Relaxed surfaces of MoGa2 (Cmcm)

Miller indices refer to the conventional cell with roughly a = 3.6 Å, b = 13.8 Å, c = 3.7 Å. A slab's termination, or an adsorbate's site, needn't be the most stable one. Unless it was free, the lattice is the bulk crystal's, which may come from another functional.

A (010) slab with O added as an adsorbate (32 Ga, 16 Mo and 1 O atoms), relaxed in RPBE with the first 24 atoms held:
49
Lattice="0 7.404 0 -7.3698 -3.702 0 0 0 26.6167" pbc="T T F"
Ga -3.685 0.926 6.016
Ga 0 0.926 6.016
Ga -3.685 4.628 6.016
Ga 0 4.628 6.016
Mo -5.527 -0.926 6.548
Mo -1.842 -0.926 6.548
Mo -5.527 2.777 6.548
Mo -1.842 2.777 6.548
Ga -5.527 -2.777 8.582
Ga -3.685 -0.926 8.565
Ga -5.527 0.926 8.582
Ga -1.842 0.926 8.582
Ga -3.685 2.777 8.565
Ga 0 2.777 8.565
Ga -1.842 4.628 8.582
Ga 0 6.479 8.565
Mo -3.685 0.926 10.689
Mo 0 0.926 10.689
Mo -3.685 4.628 10.689
Mo 0 4.628 10.689
Ga -5.527 -0.926 11.132
Ga -1.842 -0.926 11.132
Ga -5.527 2.777 11.132
Ga -1.842 2.777 11.132
Ga -5.527 -2.777 12.974
Ga -5.527 0.926 12.986
Ga -1.851 0.926 12.986
Ga -1.834 4.628 12.986
Mo -7.366 -0.936 13.442
Mo -3.689 -0.936 13.442
Mo -7.366 2.787 13.442
Mo -3.689 2.787 13.442
Ga -7.367 -2.777 15.544
Ga -5.527 -0.91 15.507
Ga -1.842 -0.926 15.52
Ga -5.527 2.761 15.507
Ga -1.842 2.777 15.52
Ga -3.688 4.628 15.544
Ga -3.669 0.926 15.557
Ga -0.016 4.628 15.557
Mo -5.527 0.926 17.568
Mo -1.809 0.926 17.556
Mo -1.876 4.628 17.556
Mo -5.527 -2.777 18.124
Ga -3.628 -0.858 18.144
Ga -3.628 2.709 18.144
Ga -0.057 2.844 18.144
Ga -0.057 6.411 18.144
O -5.527 -2.777 19.83

A (010) slab with O added as an adsorbate (32 Ga, 16 Mo and 1 O atoms), relaxed in RPBE with the first 24 atoms held:
49
Lattice="0 7.404 0 -7.3698 -3.702 0 0 0 26.6167" pbc="T T F"
Ga -3.685 0.926 6.016
Ga 0 0.926 6.016
Ga -3.685 4.628 6.016
Ga 0 4.628 6.016
Mo -5.527 -0.926 6.548
Mo -1.842 -0.926 6.548
Mo -5.527 2.777 6.548
Mo -1.842 2.777 6.548
Ga -5.527 -2.777 8.582
Ga -3.685 -0.926 8.565
Ga -5.527 0.926 8.582
Ga -1.842 0.926 8.582
Ga -3.685 2.777 8.565
Ga 0 2.777 8.565
Ga -1.842 4.628 8.582
Ga 0 6.479 8.565
Mo -3.685 0.926 10.689
Mo 0 0.926 10.689
Mo -3.685 4.628 10.689
Mo 0 4.628 10.689
Ga -5.527 -0.926 11.132
Ga -1.842 -0.926 11.132
Ga -5.527 2.777 11.132
Ga -1.842 2.777 11.132
Ga -5.527 -2.775 12.979
Ga -5.529 0.926 12.988
Ga -1.843 0.927 12.979
Ga -1.841 4.628 12.988
Mo -3.685 -0.925 13.429
Mo -3.685 2.777 13.429
Mo 0 2.777 13.442
Mo 0 6.482 13.437
Ga -1.849 -0.921 15.535
Ga -3.687 0.927 15.532
Ga 0 0.927 15.518
Ga -5.521 2.782 15.535
Ga -3.683 4.629 15.533
Ga -5.526 -0.926 15.554
Ga -1.844 2.776 15.554
Ga 0 4.625 15.555
Mo -5.577 -2.783 17.601
Mo -5.489 0.926 17.568
Mo -1.792 0.919 17.601
Mo -1.88 4.628 17.568
Ga -3.685 -0.919 18.125
Ga -3.685 2.782 18.125
Ga 0 6.382 18.079
Ga 0 2.968 18.33
O 0 1.111 18.917

A (010) slab (32 Ga and 16 Mo atoms), relaxed in RPBE with the first 24 atoms held:
48
Lattice="0 7.404 0 -7.3698 -3.702 0 0 0 26.6167" pbc="T T F"
Ga -3.685 0.926 6.016
Ga 0 0.926 6.016
Ga -3.685 4.628 6.016
Ga 0 4.628 6.016
Mo -5.527 -0.926 6.548
Mo -1.842 -0.926 6.548
Mo -5.527 2.777 6.548
Mo -1.842 2.777 6.548
Ga -5.527 -2.777 8.582
Ga -3.685 -0.926 8.565
Ga -5.527 0.926 8.582
Ga -1.842 0.926 8.582
Ga -3.685 2.777 8.565
Ga 0 2.777 8.565
Ga -1.842 4.628 8.582
Ga 0 6.479 8.565
Mo -3.685 0.926 10.689
Mo 0 0.926 10.689
Mo -3.685 4.628 10.689
Mo 0 4.628 10.689
Ga -5.527 -0.926 11.132
Ga -1.842 -0.926 11.132
Ga -5.527 2.777 11.132
Ga -1.842 2.777 11.132
Ga -5.527 -2.777 12.988
Ga -5.527 0.926 12.986
Ga -1.843 0.926 12.986
Ga -1.842 4.628 12.986
Mo -7.369 -0.926 13.432
Mo -3.686 -0.926 13.432
Mo -7.369 2.777 13.432
Mo -3.686 2.777 13.432
Ga -5.527 -0.925 15.536
Ga -1.842 -0.926 15.534
Ga -5.527 2.776 15.536
Ga -1.842 2.777 15.534
Ga -7.369 0.926 15.557
Ga -3.686 0.926 15.557
Ga -0.001 0.926 15.557
Ga -3.684 4.628 15.557
Mo -5.527 -2.777 17.57
Mo -5.527 0.926 17.57
Mo -1.844 0.926 17.568
Mo -1.841 4.628 17.568
Ga -3.685 -0.927 18.097
Ga -3.685 2.778 18.097
Ga 0.001 2.775 18.097
Ga 0.001 6.48 18.097

A (010) slab with H2O added as an adsorbate (32 Ga, 2 H, 16 Mo and 1 O atoms), relaxed in RPBE with the first 24 atoms held:
51
Lattice="0 7.404 0 -7.3698 -3.702 0 0 0 26.6167" pbc="T T F"
Ga -3.685 0.926 6.016
Ga 0 0.926 6.016
Ga -3.685 4.628 6.016
Ga 0 4.628 6.016
Mo -5.527 -0.926 6.548
Mo -1.842 -0.926 6.548
Mo -5.527 2.777 6.548
Mo -1.842 2.777 6.548
Ga -5.527 -2.777 8.582
Ga -3.685 -0.926 8.565
Ga -5.527 0.926 8.582
Ga -1.842 0.926 8.582
Ga -3.685 2.777 8.565
Ga 0 2.777 8.565
Ga -1.842 4.628 8.582
Ga 0 6.479 8.565
Mo -3.685 0.926 10.689
Mo 0 0.926 10.689
Mo -3.685 4.628 10.689
Mo 0 4.628 10.689
Ga -5.527 -0.926 11.132
Ga -1.842 -0.926 11.132
Ga -5.527 2.777 11.132
Ga -1.842 2.777 11.132
Ga -5.527 -2.777 12.986
Ga -5.527 0.925 12.986
Ga -1.843 0.925 12.991
Ga -1.842 4.628 12.985
Mo -3.683 -0.925 13.43
Mo -3.683 2.776 13.43
Mo -0.002 2.775 13.43
Mo -0.001 6.479 13.43
Ga -5.527 -0.926 15.526
Ga -1.842 -0.92 15.546
Ga -5.526 2.776 15.528
Ga -1.843 2.77 15.547
Ga -0.003 4.627 15.547
Ga -3.677 0.925 15.563
Ga -0.008 0.925 15.563
Ga -3.68 4.627 15.551
Mo -5.527 0.924 17.559
Mo -1.842 0.925 17.621
Mo -5.527 4.626 17.565
Mo -1.843 4.63 17.57
Ga -7.355 -0.909 18.066
Ga -3.703 -0.939 18.068
Ga -7.352 2.76 18.063
Ga -3.695 2.786 18.091
O -1.811 0.922 20.243
H -2.01 -0.013 20.434
H -0.852 0.996 20.402

A (010) slab with H2O added as an adsorbate (32 Ga, 2 H, 16 Mo and 1 O atoms), relaxed in RPBE with the first 24 atoms held:
51
Lattice="0 7.404 0 -7.3698 -3.702 0 0 0 26.6167" pbc="T T F"
Ga -3.685 0.926 6.016
Ga 0 0.926 6.016
Ga -3.685 4.628 6.016
Ga 0 4.628 6.016
Mo -5.527 -0.926 6.548
Mo -1.842 -0.926 6.548
Mo -5.527 2.777 6.548
Mo -1.842 2.777 6.548
Ga -5.527 -2.777 8.582
Ga -3.685 -0.926 8.565
Ga -5.527 0.926 8.582
Ga -1.842 0.926 8.582
Ga -3.685 2.777 8.565
Ga 0 2.777 8.565
Ga -1.842 4.628 8.582
Ga 0 6.479 8.565
Mo -3.685 0.926 10.689
Mo 0 0.926 10.689
Mo -3.685 4.628 10.689
Mo 0 4.628 10.689
Ga -5.527 -0.926 11.132
Ga -1.842 -0.926 11.132
Ga -5.527 2.777 11.132
Ga -1.842 2.777 11.132
Ga -5.527 -2.777 12.988
Ga -5.527 0.926 12.988
Ga -1.843 0.925 12.988
Ga -1.843 4.628 12.988
Mo -3.685 -0.926 13.43
Mo -3.685 2.777 13.429
Mo 0 2.777 13.429
Mo 0 6.479 13.429
Ga -5.527 -0.926 15.539
Ga -1.843 -0.926 15.538
Ga -5.527 2.777 15.537
Ga -1.843 2.777 15.537
Ga -3.685 0.925 15.556
Ga 0 0.925 15.554
Ga -3.685 4.628 15.556
Ga 0 4.628 15.554
Mo -5.527 -2.777 17.571
Mo -5.527 0.926 17.571
Mo -1.842 0.926 17.57
Mo -1.842 4.627 17.57
Ga -3.685 -0.926 18.125
Ga -3.683 2.777 18.102
Ga -0.001 2.777 18.103
Ga -0.001 6.479 18.1
O -3.426 -0.926 21.715
H -2.825 -0.163 21.719
H -2.825 5.716 21.719
